Relaxed point defects in CdZn3Te4 (P-43m)

Each is one defect in a periodic cell, named by the atoms that it adds and removes. Nearby atoms may have rearranged, and its site needn't be the most stable one. Unless it was free, the lattice is the bulk crystal's, which may come from another functional.

One interstitial O atom (Cd12OTe48Zn36, charge -1, atomic moments summing to 0.7 μB), loosely relaxed in r2SCAN+rVV10:
97
Lattice="6.1919 12.3838 6.1919 6.1919 6.1919 -12.3838 -6.1919 12.3838 -6.1919" pbc="T T T"
Te 1.424 20.224 -16.935
Zn 0.073 15.516 -15.432
Te 1.735 17.031 -14.11
Te 4.599 13.936 -13.954
Te 4.603 26.401 -13.941
Te 4.566 20.216 -13.801
Zn 3.08 15.516 -12.452
Cd 0.077 18.548 -12.484
Zn 3.126 9.298 -12.36
Cd 0.015 12.391 -12.384
Zn -3.068 15.489 -12.352
Cd 6.229 18.567 -12.336
Zn 3.057 21.708 -12.288
Te 4.556 10.828 -10.75
Te 1.638 14.01 -10.809
Te 7.772 14.004 -10.775
Te -1.577 17.022 -10.815
Te 4.578 16.955 -10.776
Te 7.762 26.32 -10.782
Te 1.582 20.156 -10.748
Te 4.602 23.186 -10.743
Zn 0.021 15.512 -9.371
Zn 3.118 6.203 -9.255
Zn 3.043 12.402 -9.251
Zn 6.196 15.502 -9.297
Zn 3.096 18.555 -9.288
Zn -0.01 21.645 -9.274
Zn 6.209 21.662 -9.292
Zn 3.124 24.778 -9.255
Zn 0.006 9.32 -9.242
Zn 6.124 9.356 -9.226
Zn 9.26 12.462 -9.233
Te -1.575 13.969 -8.001
Te 7.801 10.797 -7.766
Te 4.609 13.995 -7.818
Te 1.607 16.956 -7.791
Te 7.819 16.972 -7.782
Te 4.597 20.165 -7.814
Te 1.619 23.14 -7.799
Te 7.811 23.148 -7.791
Te 4.604 26.4 -7.785
Te 4.554 7.831 -7.749
Te 1.525 10.848 -7.708
Cd -0.003 6.205 -6.173
Zn 3.032 9.312 -6.164
Cd 6.189 12.404 -6.17
Zn 3.178 15.515 -6.208
Cd 0.041 18.634 -6.205
Cd 6.24 18.622 -6.172
Cd 12.356 18.559 -6.213
Zn 3.11 21.639 -6.204
Zn 9.304 15.492 -6.147
Cd -0.159 12.559 -6.016
Zn -2.657 15.065 -5.803
O -1.468 13.879 -4.7
Te -1.601 10.575 -4.589
Te 4.608 10.751 -4.582
Te 1.825 13.973 -4.602
Te 7.812 13.989 -4.556
Te 4.643 16.995 -4.58
Te -1.615 17.156 -4.55
Te 1.649 20.181 -4.555
Te 4.602 23.128 -4.618
Te 1.636 7.758 -4.547
Te 10.787 16.969 -4.547
Te 7.827 20.219 -4.541
Zn -2.673 12.789 -3.51
Zn -0.359 15.067 -3.507
Zn 3.088 24.734 -3.166
Zn -3.082 6.185 -3.104
Zn 0.02 9.21 -3.058
Zn 3.177 12.359 -3.061
Zn 6.216 15.489 -3.07
Zn 0.013 21.666 -3.085
Zn 0.064 3.171 -3.046
Zn 3.068 6.115 -3.033
Zn 3.069 18.491 -3.036
Te 1.538 16.833 -1.726
Te 4.562 7.802 -1.603
Te 1.611 10.774 -1.608
Te 4.616 14.003 -1.578
Te 7.816 16.976 -1.581
Te 4.584 20.149 -1.633
Te 1.625 23.157 -1.601
Te 1.741 4.452 -1.511
Cd 0.058 18.485 -0.079
Cd 0.082 6.108 -0.043
Zn 3.086 9.284 0.014
Cd 6.207 12.372 0.007
Zn 3.067 15.542 -0.046
Zn 3.069 21.584 -0.017
Te 4.592 10.769 1.618
Te 1.65 14.002 1.62
Te 7.79 14.001 1.599
Te 4.593 16.956 1.612
Zn 3.118 12.391 3.113
Te 4.595 14.017 4.579

One interstitial Fe atom (Cd6FeTe24Zn18, charge +2, atomic moments summing to 3.7 μB), relaxed in r2SCAN+rVV10:
49
Lattice="-6.1919 -6.1919 6.1919 -6.1919 6.1919 6.1919 -6.1919 0 -12.3838" pbc="T T T"
Te -7.795 1.579 -7.797
Zn -9.284 -2.997 -6.201
Cd -6.189 -0.005 -6.163
Zn -9.288 3.004 -6.182
Te -10.772 -4.576 -4.59
Te -7.787 -1.616 -4.571
Te -10.786 1.576 -4.587
Zn -12.278 3.194 -3.186
Zn -9.266 -0.001 -3.105
Zn -3.109 -0.008 -3.078
Zn -12.481 -2.999 -2.996
Zn -6.057 2.989 -2.985
Te -7.786 -4.57 -1.608
Te -16.949 -1.615 -1.615
Te -10.74 -1.623 -1.624
Te -4.589 -1.6 -1.6
Te -14.002 1.617 -1.627
Te -7.808 1.62 -1.616
Te -10.773 4.588 -1.58
Zn -9.256 -3.089 0.015
Fe -15.483 -0.008 -0.007
Cd -12.297 -0.01 -0.008
Cd -6.196 0.008 -0.005
Cd -0.103 -0.012 -0.002
Zn -9.273 3.092 0.011
Te -10.749 -4.588 1.589
Te -13.999 -1.62 1.62
Te -7.789 -1.595 1.606
Te -1.639 -1.622 1.63
Te -10.768 1.618 1.611
Te -4.577 1.622 1.602
Te -7.813 4.615 1.599
Zn -6.329 2.981 2.974
Zn -6.2 -3.098 3.079
Zn -9.275 0.001 3.077
Zn -3.122 0.01 3.094
Zn -12.362 3.095 3.106
Zn -15.471 0.007 3.18
Te -7.806 -4.575 4.566
Te -10.752 -1.581 4.589
Te -4.594 -1.609 4.563
Te -7.82 1.608 4.603
Zn -9.289 -3.103 6.175
Cd -12.386 -0.006 6.18
Cd -6.191 -0.008 6.155
Zn -9.307 3.1 6.181
Te -7.794 -1.61 7.769
Te -10.795 1.617 7.783
Zn -9.295 0.012 9.18

One interstitial Fe atom (Cd6FeTe24Zn18, charge +4, atomic moments summing to 3.7 μB), relaxed in r2SCAN+rVV10:
49
Lattice="-6.1919 -6.1919 6.1919 -6.1919 6.1919 6.1919 -6.1919 0 -12.3838" pbc="T T T"
Te -7.798 1.565 -7.805
Zn -9.287 -3.001 -6.19
Cd -6.201 -0.006 -6.154
Zn -9.287 2.963 -6.193
Te -10.757 -4.623 -4.612
Te -7.788 -1.624 -4.565
Te -10.781 1.564 -4.585
Zn -12.24 3.226 -3.227
Zn -9.255 -0.006 -3.109
Zn -3.121 0.007 -3.076
Zn -12.521 -2.968 -2.962
Zn -5.989 2.954 -2.921
Te -7.785 -4.566 -1.607
Te -16.926 -1.585 -1.579
Te -10.726 -1.637 -1.647
Te -4.591 -1.596 -1.596
Te -14.015 1.571 -1.585
Te -7.819 1.637 -1.628
Te -10.792 4.592 -1.576
Zn -9.257 -3.081 0.007
Fe -15.478 0.008 -0.006
Cd -12.225 -0.021 -0.002
Cd -6.189 0.036 -0.005
Cd -0.159 -0.029 -0.006
Zn -9.287 3.112 -0.006
Te -10.752 -4.579 1.579
Te -14.034 -1.581 1.574
Te -7.793 -1.59 1.598
Te -10.752 1.634 1.616
Te -4.565 1.633 1.619
Te -7.84 4.63 1.591
Te -1.654 -1.637 1.652
Zn -6.4 2.937 2.902
Zn -6.219 -3.102 3.058
Zn -9.257 0.02 3.074
Zn -3.137 -0.006 3.107
Zn -12.348 3.092 3.114
Zn -15.471 -0.001 3.219
Te -7.815 -4.563 4.564
Te -10.731 -1.561 4.594
Te -4.596 -1.631 4.563
Te -7.817 1.614 4.616
Cd -6.18 -0.013 6.144
Zn -9.284 -3.093 6.183
Cd -12.38 0.001 6.187
Zn -9.307 3.108 6.186
Te -7.78 -1.609 7.761
Te -10.787 1.621 7.791
Zn -9.294 -0.009 9.151

One interstitial Fe atom (Cd6FeTe24Zn18, atomic moments summing to 2.1 μB), relaxed in r2SCAN+rVV10:
49
Lattice="-6.1919 -6.1919 6.1919 -6.1919 6.1919 6.1919 -6.1919 0 -12.3838" pbc="T T T"
Te -10.746 -1.646 -7.784
Te -7.829 1.594 -7.796
Cd -6.076 0.026 -6.303
Zn -9.237 -3.131 -6.192
Cd -12.357 -0.038 -6.199
Zn -9.289 3.076 -6.177
Te -10.942 -4.591 -4.58
Te -7.789 -1.44 -4.621
Te -10.794 1.612 -4.586
Fe -8.64 -3.797 -3.8
Zn -12.457 -3.055 -3.054
Zn -9.318 0.045 -3.063
Zn -3.105 -0.015 -3.078
Zn -12.392 3.101 -3.114
Zn -6.207 3.066 -3.102
Te -4.613 -1.667 -1.66
Te -10.718 4.564 -1.666
Te -16.923 -1.635 -1.642
Te -10.773 -1.612 -1.605
Te -13.967 1.591 -1.635
Te -7.793 1.61 -1.584
Te -7.807 -4.616 -1.439
Cd -12.367 0.012 0.007
Cd -6.169 -0.043 -0.034
Zn -9.261 3.111 0.011
Zn -9.308 -3.046 0.067
Te -10.773 -4.591 1.625
Te -13.963 -1.638 1.58
Te -7.773 -1.589 1.632
Te -1.622 -1.609 1.596
Te -10.74 1.609 1.597
Te -4.591 1.589 1.59
Te -7.787 4.592 1.625
Zn -12.45 3.028 3.033
Zn -6.183 -3.101 3.105
Zn -15.419 -0.004 3.054
Zn -9.253 0.027 3.093
Zn -3.114 -0.016 3.089
Zn -6.185 3.079 3.084
Te -10.742 -1.635 4.534
Te -7.798 -4.591 4.58
Te -7.772 1.605 4.601
Cd -6.204 6.099 6.106
Zn -9.288 -3.114 6.186
Cd -12.283 -0.093 6.215
Zn -9.292 3.094 6.17
Te -7.824 -1.597 7.782
Te -10.779 1.623 7.794
Zn -9.289 0.024 9.262

One interstitial Fe atom (Cd6FeTe24Zn18, charge -2, atomic moments summing to 2 μB), relaxed in r2SCAN+rVV10:
49
Lattice="-6.1919 -6.1919 6.1919 -6.1919 6.1919 6.1919 -6.1919 0 -12.3838" pbc="T T T"
Te -7.795 1.506 -7.872
Te -10.635 -1.739 -7.778
Cd -6.147 -0.104 -6.284
Zn -9.259 2.913 -6.251
Zn -9.029 -3.372 -6.228
Cd -12.28 -0.119 -6.222
Te -10.745 1.543 -4.607
Te -11.047 -4.491 -4.483
Te -7.817 -1.417 -4.46
Fe -8.668 -3.884 -3.887
Zn -12.276 3.131 -3.195
Zn -3.061 -0.082 -3.106
Zn -6.113 2.899 -3.124
Zn -12.434 -2.927 -2.946
Zn -9.397 -0.011 -2.904
Te -13.833 1.487 -1.906
Te -4.581 -1.716 -1.707
Te -10.625 4.617 -1.731
Te -16.872 -1.637 -1.639
Te -7.753 1.589 -1.556
Te -7.917 -4.394 -1.434
Te -11.006 -1.391 -1.375
Cd -6.146 -0.114 -0.056
Cd -18.502 -0.021 -0.065
Zn -9.214 3.145 -0.029
Zn -9.433 -2.899 0.072
Cd -13.292 0.833 0.853
Te -13.817 -1.949 1.45
Te -10.566 1.532 1.522
Te -10.709 -4.7 1.568
Te -4.561 1.541 1.565
Te -7.697 4.585 1.59
Te -7.729 -1.618 1.673
Zn -15.194 -0.055 2.787
Zn -12.434 2.87 2.87
Zn -3.078 -0.093 3.042
Zn -6.113 -3.131 3.103
Zn -9.17 0.012 3.118
Zn -6.12 3.064 3.076
Te -7.778 -4.622 4.541
Te -10.753 -1.641 4.509
Te -7.694 1.59 4.62
Cd -12.416 0.003 6.03
Zn -9.285 -3.145 6.138
Zn -9.265 3.095 6.141
Te -7.832 -1.638 7.716
Te -10.799 1.589 7.697
Te -7.755 4.572 7.712
Zn -9.291 -0.007 9.135

One interstitial Fe atom (Cd6FeTe24Zn18, charge -4, atomic moments summing to 2.2 μB), loosely relaxed in r2SCAN+rVV10:
49
Lattice="-6.1919 -6.1919 6.1919 -6.1919 6.1919 6.1919 -6.1919 0 -12.3838" pbc="T T T"
Zn -9.208 -0.044 -9.222
Te -10.648 -1.815 -7.813
Te -8.117 1.769 -7.578
Zn -9.881 -4.246 -6.418
Cd -12.236 -0.184 -6.218
Cd -6.398 -0.005 -6.215
Zn -9.619 3.434 -5.906
Cd -11.117 5.528 -4.731
Te -7.919 -1.64 -4.552
Te -13.878 4.635 -4.593
Te -10.857 1.538 -4.498
Te -11.375 -4.053 -4.199
Zn -2.797 0.06 -3.179
Zn -5.866 2.851 -3.174
Zn -6.151 -2.835 -3.032
Zn -9.317 -0.055 -3.011
Zn -12.564 2.944 -2.977
Zn -12.839 -2.618 -2.684
Te -14.135 1.134 -2.033
Te -7.858 -4.423 -1.748
Te -4.399 -1.443 -1.659
Te -7.748 1.564 -1.579
Te -10.974 4.512 -1.615
Te -10.99 -1.275 -1.285
Zn -9.383 -2.986 -0.129
Zn -9.351 3.113 -0.12
Fe -15.149 -0.358 0.039
Cd -6.17 -0.066 0.026
Cd -12.684 0.276 0.609
Te -10.591 -4.759 1.436
Te -7.731 4.524 1.431
Te -4.469 1.514 1.534
Te -7.837 -1.623 1.606
Te -10.68 1.765 1.768
Zn -14.979 1.168 1.98
Te -13.919 -1.947 2.062
Zn -6.041 3.087 2.932
Zn -6.229 -3.115 3.101
Zn -9.208 0.051 3.132
Te -10.646 -1.679 4.549
Te -7.614 1.608 4.557
Te -7.501 -4.79 4.662
Cd -12.472 -0.032 5.884
Zn -9.114 -3.28 6.021
Zn -9.101 3.206 6.089
Te -10.964 1.835 7.396
Te -7.979 -1.567 7.629
Zn -9.69 0.027 8.719
Te -11.035 -1.303 10.469

One interstitial Fe atom (Cd6FeTe24Zn18, charge -3, atomic moments summing to 1.3 μB), loosely relaxed in r2SCAN+rVV10:
49
Lattice="-6.1919 -6.1919 6.1919 -6.1919 6.1919 6.1919 -6.1919 0 -12.3838" pbc="T T T"
Te -7.76 1.497 -7.871
Te -10.598 -1.723 -7.767
Zn -9.246 2.929 -6.297
Zn -8.861 -3.424 -6.177
Cd -12.265 -0.159 -6.183
Cd -6.27 -0.168 -6.119
Te -11.007 -4.243 -4.615
Te -10.791 1.624 -4.632
Te -8.026 -1.423 -4.369
Fe -8.579 -4.004 -3.84
Zn -12.351 3.166 -3.21
Zn -3.053 -0.041 -3.082
Zn -6.104 2.905 -3.139
Zn -12.415 -2.898 -2.917
Zn -9.488 0.098 -2.873
Te -13.838 1.452 -1.947
Te -4.609 -1.701 -1.757
Te -10.736 4.625 -1.664
Te -16.909 -1.599 -1.618
Te -7.744 1.615 -1.548
Te -7.832 -4.304 -1.41
Te -11.048 -1.341 -1.319
Cd -6.162 -0.128 -0.057
Zn -9.443 -2.89 0.037
Zn -9.208 3.17 -0.036
Cd -18.456 0.021 0.077
Cd -13.248 0.76 0.874
Te -13.886 -1.958 1.504
Te -10.487 1.508 1.507
Te -10.708 -4.697 1.558
Te -4.598 1.57 1.563
Te -7.712 4.595 1.616
Te -7.733 -1.628 1.684
Zn -12.442 2.84 2.746
Zn -15.316 -0.041 2.876
Zn -6.104 -3.09 3.143
Zn -9.125 0.023 3.137
Zn -3.117 -0.049 3.055
Zn -6.149 3.083 3.108
Te -10.758 -1.62 4.505
Te -7.749 -4.622 4.578
Te -7.683 1.588 4.667
Cd -12.463 -0.004 6.027
Zn -9.293 -3.135 6.128
Zn -9.317 3.098 6.111
Te -7.869 -1.636 7.741
Te -10.845 1.61 7.692
Te -7.827 4.594 7.701
Zn -9.35 0.015 9.115

One interstitial Fe atom (Cd6FeTe24Zn18, charge -1, atomic moments summing to 2.8 μB), relaxed in r2SCAN+rVV10:
49
Lattice="-6.1919 -6.1919 6.1919 -6.1919 6.1919 6.1919 -6.1919 0 -12.3838" pbc="T T T"
Te -7.802 1.515 -7.857
Te -10.666 -1.723 -7.786
Cd -6.075 -0.047 -6.324
Zn -9.079 -3.334 -6.239
Cd -12.303 -0.105 -6.227
Zn -9.26 2.956 -6.238
Te -7.812 -1.408 -4.552
Te -10.759 1.555 -4.62
Te -11.021 -4.516 -4.537
Fe -8.64 -3.775 -3.79
Zn -12.303 3.114 -3.189
Zn -3.053 -0.075 -3.118
Zn -6.143 2.935 -3.122
Zn -12.433 -2.951 -2.952
Zn -9.417 -0.028 -2.955
Te -13.851 1.495 -1.841
Te -4.579 -1.687 -1.686
Te -16.882 -1.648 -1.652
Te -10.638 4.592 -1.74
Te -7.767 1.559 -1.596
Te -7.846 -4.507 -1.409
Te -10.989 -1.421 -1.4
Zn -9.206 3.118 -0.057
Zn -9.431 -2.953 0.026
Cd -6.155 -0.086 -0.041
Cd -13.297 0.887 0.898
Te -13.843 -1.862 1.469
Te -10.59 1.541 1.517
Te -10.718 -4.677 1.586
Te -7.745 -1.644 1.628
Te -4.56 1.545 1.568
Te -7.717 4.565 1.581
Zn -15.252 -0.037 2.844
Zn -12.355 2.94 2.936
Zn -3.085 -0.09 3.047
Zn -6.128 -3.127 3.091
Zn -9.185 -0.013 3.088
Zn -6.134 3.053 3.069
Te -7.772 -4.625 4.535
Te -10.73 -1.669 4.502
Te -7.712 1.569 4.591
Zn -9.268 -3.159 6.147
Cd -12.306 -0.072 6.117
Zn -9.255 3.07 6.124
Cd -6.151 6.124 6.099
Te -7.818 -1.643 7.728
Te -10.769 1.598 7.723
Te -7.769 4.557 7.724
Zn -9.282 -0.018 9.163

One interstitial Fe atom (Cd6FeTe24Zn18, charge +1, atomic moments summing to 2.8 μB), relaxed in r2SCAN+rVV10:
49
Lattice="-6.1919 -6.1919 6.1919 -6.1919 6.1919 6.1919 -6.1919 0 -12.3838" pbc="T T T"
Te -10.76 -1.632 -7.795
Te -7.835 1.595 -7.791
Cd -6.047 0.058 -6.337
Zn -9.27 -3.127 -6.226
Zn -9.295 3.086 -6.173
Te -10.945 -4.626 -4.62
Te -7.759 -1.443 -4.628
Te -10.804 1.616 -4.594
Fe -8.678 -3.706 -3.71
Zn -12.476 -3.07 -3.075
Zn -3.098 -0.004 -3.08
Zn -9.314 0.082 -3.075
Zn -12.406 3.094 -3.117
Zn -6.214 3.087 -3.088
Te -16.918 -1.643 -1.652
Te -10.725 4.541 -1.66
Te -10.739 -1.647 -1.65
Te -4.582 -1.634 -1.623
Te -13.971 1.586 -1.615
Te -7.791 1.612 -1.581
Te -7.76 -4.624 -1.442
Cd -12.34 -0.024 -0.036
Cd -6.179 -0.033 -0.015
Zn -9.261 3.104 0.018
Zn -9.312 -3.064 0.083
Te -10.788 -4.589 1.636
Te -13.961 -1.611 1.575
Te -7.786 -1.593 1.627
Te -1.628 -1.61 1.611
Te -10.765 1.597 1.589
Te -4.593 1.593 1.591
Te -7.802 4.585 1.63
Zn -6.191 -3.102 3.099
Zn -15.444 -0.034 3.061
Zn -9.26 0.025 3.098
Zn -3.121 -0.004 3.084
Zn -12.351 3.074 3.075
Zn -6.186 3.075 3.082
Te -10.731 -1.643 4.534
Te -7.799 -4.584 4.579
Te -7.78 1.609 4.59
Cd -6.252 6.043 6.057
Zn -9.288 -3.118 6.194
Cd -6.182 -0.03 6.178
Zn -9.279 3.084 6.179
Cd -12.247 -0.143 6.257
Te -7.824 -1.594 7.783
Te -10.778 1.628 7.795
Zn -9.295 0.023 9.263

One interstitial Fe atom (Cd6FeTe24Zn18, charge +3, atomic moments summing to 4.4 μB), relaxed in r2SCAN+rVV10:
49
Lattice="-6.1919 -6.1919 6.1919 -6.1919 6.1919 6.1919 -6.1919 0 -12.3838" pbc="T T T"
Te -7.805 1.574 -7.802
Zn -9.285 -2.977 -6.19
Cd -6.195 0.002 -6.163
Zn -9.293 2.995 -6.19
Te -10.75 -4.622 -4.613
Te -7.776 -1.618 -4.57
Te -10.786 1.577 -4.587
Zn -12.247 3.229 -3.221
Zn -9.248 0.011 -3.122
Zn -3.114 -0.007 -3.075
Zn -12.525 -2.965 -2.967
Zn -6.003 2.949 -2.948
Te -10.713 -1.642 -1.655
Te -7.767 -4.567 -1.601
Te -16.939 -1.576 -1.581
Te -4.595 -1.592 -1.601
Te -14.021 1.568 -1.583
Te -7.812 1.635 -1.626
Te -10.775 4.585 -1.572
Zn -9.244 -3.094 0.015
Fe -15.479 0.003 -0.004
Cd -12.211 -0.018 -0.014
Cd -6.195 0.017 -0.005
Cd -0.169 -0.021 0.004
Zn -9.265 3.098 0.015
Te -10.745 -4.59 1.576
Te -14.021 -1.574 1.579
Te -7.785 -1.592 1.6
Te -1.665 -1.642 1.648
Te -10.752 1.626 1.62
Te -4.57 1.63 1.612
Te -7.819 4.623 1.6
Zn -6.381 2.935 2.93
Zn -6.208 -3.098 3.076
Zn -9.263 -0.004 3.077
Zn -3.142 0.003 3.107
Zn -12.356 3.096 3.109
Zn -15.462 0.013 3.226
Te -7.815 -4.568 4.563
Te -10.75 -1.571 4.588
Te -4.602 -1.623 4.567
Te -7.826 1.608 4.615
Zn -9.297 -3.101 6.171
Cd -12.383 -0.016 6.187
Cd -6.186 -0.003 6.15
Zn -9.328 3.099 6.172
Te -7.795 -1.608 7.757
Te -10.801 1.619 7.785
Zn -9.303 0.004 9.149
